Relaxed structures: Fm-3m NaF(100) on I-4 ZnIn2Te4(100)

8 cells of NaF(100) on 1 of ZnIn2Te4(100), with [011] along [010]; the film is strained by −3.7% and −4.3% in the plane and +1.5% along its normal. The learned potential PET-MAD placed the film on the substrate, for up to three pairs of terminations. DFT then relaxed up to 6 Å on each side of the interface, with the rest of the substrate held and the rest of the film rigid, and the same atoms of each slab alone.

The interface (64 F, 16 In, 64 Na, 32 Te and 8 Zn atoms), relaxed in r2SCAN+rVV10:
184
Lattice="6.1529 0 0 0 12.3832 0 0 0 57.6" pbc="T T F"
Te 1.627 7.568 6.629
Te 4.676 10.902 6.563
In 0.036 9.179 8.133
Zn 2.68 6.663 8.722
In 3.502 11.873 8.776
Te 1.449 4.566 9.711
Te 4.843 1.67 9.841
Te 4.487 7.923 10.072
Te 1.483 10.669 10.168
Zn 0.001 0.03 11.505
In 3.058 3.113 11.5
In 6.142 6.186 11.504
Te 4.524 10.746 12.806
Te 1.766 7.829 12.943
Te 1.31 1.637 13.125
Te 4.705 4.555 13.262
In 3.076 0 14.572
Zn 3.076 6.192 14.572
In 0 9.287 14.572
Te 1.447 4.555 15.882
Te 4.843 1.637 16.019
Te 4.387 7.829 16.201
Te 1.629 10.746 16.338
Zn 0 0 17.648
In 3.076 3.096 17.648
In 0 6.192 17.648
Te 4.524 10.746 18.959
Te 1.766 7.829 19.096
Te 1.31 1.637 19.277
Te 4.705 4.555 19.415
In 3.076 0 20.725
Zn 3.076 6.192 20.725
In 0 9.287 20.725
Te 1.447 4.555 22.035
Te 4.843 1.637 22.172
Te 4.387 7.829 22.354
Te 1.629 10.746 22.491
Zn 0 0 23.801
In 3.076 3.096 23.801
In 0 6.192 23.801
Te 4.524 10.746 25.112
Te 1.766 7.829 25.249
Te 1.31 1.637 25.43
Te 4.705 4.555 25.568
Zn 3.079 6.229 26.873
In 0.013 9.299 26.876
In 3.078 12.369 26.877
Te 1.617 4.465 28.192
Te 4.734 1.734 28.284
Te 4.403 7.854 28.539
Te 1.62 10.743 28.671
Zn 0.381 0.471 29.625
In 5.741 5.643 29.584
In 3.046 2.975 30.253
Te 1.444 1.353 31.721
Te 4.548 4.716 31.807
Na 5.662 2.768 34.745
F 1.033 7.419 34.746
F 1.033 10.513 34.749
Na 2.578 12.059 34.746
F 4.112 1.234 34.757
Na 2.563 2.764 34.838
F 1.04 4.324 34.784
F 4.104 4.316 34.782
Na 2.569 5.877 34.768
Na 5.658 5.872 34.837
F 4.116 7.412 34.773
Na 2.575 8.965 34.781
Na 5.649 8.966 34.775
F 4.113 10.51 34.757
Na 5.643 12.058 34.808
F 1.031 1.213 34.86
Na 1.033 1.222 37.135
Na 4.114 1.225 37.099
F 2.576 2.774 37.127
F 5.648 2.776 37.101
Na 1.036 4.318 37.115
Na 4.112 4.321 37.119
F 2.573 5.869 37.096
F 5.651 5.87 37.116
Na 1.037 7.419 37.103
Na 4.111 7.419 37.108
F 2.572 8.964 37.098
F 5.652 8.964 37.094
Na 1.038 10.517 37.095
Na 4.11 10.511 37.101
F 2.578 12.06 37.099
F 5.646 12.055 37.116
F 1.035 1.225 39.439
F 4.113 1.225 39.43
Na 2.575 2.772 39.441
Na 5.649 2.773 39.434
F 1.036 4.322 39.432
F 4.112 4.324 39.433
Na 2.573 5.87 39.432
Na 5.651 5.871 39.438
F 1.036 7.418 39.426
F 4.112 7.418 39.427
Na 2.573 8.966 39.432
Na 5.651 8.966 39.429
F 1.036 10.513 39.426
F 4.112 10.51 39.428
Na 2.576 12.06 39.43
Na 5.648 12.058 39.436
Na 1.036 1.226 41.756
Na 4.112 1.226 41.756
F 2.574 2.773 41.756
F 5.65 2.773 41.756
Na 1.036 4.321 41.756
Na 4.112 4.321 41.756
F 2.574 5.869 41.756
F 5.65 5.869 41.756
Na 1.036 7.417 41.756
Na 4.112 7.417 41.756
F 2.574 8.965 41.756
F 5.65 8.965 41.756
Na 1.036 10.513 41.756
Na 4.112 10.513 41.756
F 2.574 12.061 41.756
F 5.65 12.061 41.756
F 1.036 1.226 44.064
F 4.112 1.226 44.064
Na 2.574 2.773 44.064
Na 5.65 2.773 44.064
F 1.036 4.321 44.064
F 4.112 4.321 44.064
Na 2.574 5.869 44.064
Na 5.65 5.869 44.064
F 1.036 7.417 44.064
F 4.112 7.417 44.064
Na 2.574 8.965 44.064
Na 5.65 8.965 44.064
F 1.036 10.513 44.064
F 4.112 10.513 44.064
Na 2.574 12.061 44.064
Na 5.65 12.061 44.064
Na 1.036 1.226 46.371
Na 4.112 1.226 46.371
F 2.574 2.773 46.371
F 5.65 2.773 46.371
Na 1.036 4.321 46.371
Na 4.112 4.321 46.371
F 2.574 5.869 46.371
F 5.65 5.869 46.371
Na 1.036 7.417 46.371
Na 4.112 7.417 46.371
F 2.574 8.965 46.371
F 5.65 8.965 46.371
Na 1.036 10.513 46.371
Na 4.112 10.513 46.371
F 2.574 12.061 46.371
F 5.65 12.061 46.371
F 1.044 1.23 48.687
F 4.12 1.23 48.687
Na 2.58 2.777 48.696
Na 5.656 2.777 48.696
F 1.044 4.325 48.687
F 4.12 4.325 48.687
Na 2.58 5.872 48.696
Na 5.656 5.872 48.696
F 1.044 7.421 48.687
F 4.12 7.421 48.687
Na 2.58 8.968 48.696
Na 5.656 8.968 48.696
F 1.044 10.517 48.687
F 4.12 10.517 48.687
Na 2.58 12.064 48.696
Na 5.656 12.064 48.696
Na 1.037 1.223 50.997
Na 4.113 1.223 50.997
F 2.576 2.772 51.044
F 5.652 2.772 51.044
Na 1.037 4.319 50.997
Na 4.113 4.319 50.997
F 2.576 5.867 51.044
F 5.652 5.867 51.044
Na 1.037 7.415 50.997
Na 4.113 7.415 50.997
F 2.576 8.963 51.044
F 5.652 8.963 51.044
Na 1.037 10.51 50.997
Na 4.113 10.51 50.997
F 2.576 12.059 51.044
F 5.652 12.059 51.044

The strained slab of Fm-3m NaF(100) alone (64 F and 64 Na atoms), relaxed in r2SCAN+rVV10:
128
Lattice="6.1529 0 0 0 12.3832 0 0 0 30.24" pbc="T T F"
F 1.037 1.224 6.995
F 4.114 1.224 6.996
Na 2.575 2.772 7.013
Na 5.652 2.772 7.011
F 1.037 4.32 6.996
F 4.114 4.32 6.994
Na 2.575 5.868 7.01
Na 5.652 5.868 7.013
F 1.037 7.416 6.996
F 4.114 7.416 6.996
Na 2.576 8.964 7.014
Na 5.651 8.964 7.011
F 1.037 10.511 6.996
F 4.114 10.512 6.996
Na 2.575 12.059 7.011
Na 5.652 12.059 7.012
Na 1.036 1.225 9.328
Na 4.113 1.224 9.323
F 2.575 2.773 9.331
F 5.651 2.773 9.331
Na 1.036 4.321 9.327
Na 4.112 4.321 9.326
F 2.574 5.869 9.331
F 5.651 5.869 9.332
Na 1.036 7.416 9.326
Na 4.113 7.417 9.328
F 2.574 8.964 9.332
F 5.651 8.964 9.332
Na 1.036 10.512 9.326
Na 4.112 10.512 9.328
F 2.574 12.06 9.331
F 5.651 12.06 9.331
F 1.036 1.226 11.654
F 4.113 1.226 11.653
Na 2.575 2.773 11.653
Na 5.651 2.773 11.653
F 1.036 4.321 11.653
F 4.113 4.322 11.653
Na 2.575 5.869 11.652
Na 5.651 5.869 11.653
F 1.036 7.417 11.654
F 4.113 7.417 11.654
Na 2.575 8.965 11.656
Na 5.651 8.966 11.653
F 1.036 10.513 11.654
F 4.113 10.513 11.654
Na 2.575 12.061 11.653
Na 5.651 12.061 11.653
Na 1.035 1.226 13.976
Na 4.112 1.226 13.976
F 2.574 2.774 13.976
F 5.65 2.774 13.976
Na 1.035 4.322 13.976
Na 4.112 4.322 13.976
F 2.574 5.87 13.976
F 5.65 5.87 13.976
Na 1.035 7.418 13.976
Na 4.112 7.418 13.976
F 2.574 8.966 13.976
F 5.65 8.966 13.976
Na 1.035 10.514 13.976
Na 4.112 10.514 13.976
F 2.574 12.062 13.976
F 5.65 12.062 13.976
F 1.035 1.226 16.284
F 4.112 1.226 16.284
Na 2.574 2.774 16.284
Na 5.65 2.774 16.284
F 1.035 4.322 16.284
F 4.112 4.322 16.284
Na 2.574 5.87 16.284
Na 5.65 5.87 16.284
F 1.035 7.418 16.284
F 4.112 7.418 16.284
Na 2.574 8.966 16.284
Na 5.65 8.966 16.284
F 1.035 10.514 16.284
F 4.112 10.514 16.284
Na 2.574 12.062 16.284
Na 5.65 12.062 16.284
Na 1.035 1.226 18.591
Na 4.112 1.226 18.591
F 2.574 2.774 18.591
F 5.65 2.774 18.591
Na 1.035 4.322 18.591
Na 4.112 4.322 18.591
F 2.574 5.87 18.591
F 5.65 5.87 18.591
Na 1.035 7.418 18.591
Na 4.112 7.418 18.591
F 2.574 8.966 18.591
F 5.65 8.966 18.591
Na 1.035 10.514 18.591
Na 4.112 10.514 18.591
F 2.574 12.062 18.591
F 5.65 12.062 18.591
F 1.043 1.23 20.907
F 4.12 1.23 20.907
Na 2.58 2.778 20.916
Na 5.656 2.778 20.916
F 1.043 4.326 20.907
F 4.12 4.326 20.907
Na 2.58 5.873 20.916
Na 5.656 5.873 20.916
F 1.043 7.422 20.907
F 4.12 7.422 20.907
Na 2.58 8.969 20.916
Na 5.656 8.969 20.916
F 1.043 10.518 20.907
F 4.12 10.518 20.907
Na 2.58 12.065 20.916
Na 5.656 12.065 20.916
Na 1.036 1.224 23.217
Na 4.113 1.224 23.217
Na 1.036 4.32 23.217
Na 4.113 4.32 23.217
Na 1.036 7.415 23.217
Na 4.113 7.415 23.217
Na 1.036 10.511 23.217
Na 4.113 10.511 23.217
F 2.576 2.773 23.264
F 5.652 2.773 23.264
F 2.576 5.868 23.264
F 5.652 5.868 23.264
F 2.576 8.964 23.264
F 5.652 8.964 23.264
F 2.576 12.06 23.264
F 5.652 12.06 23.264
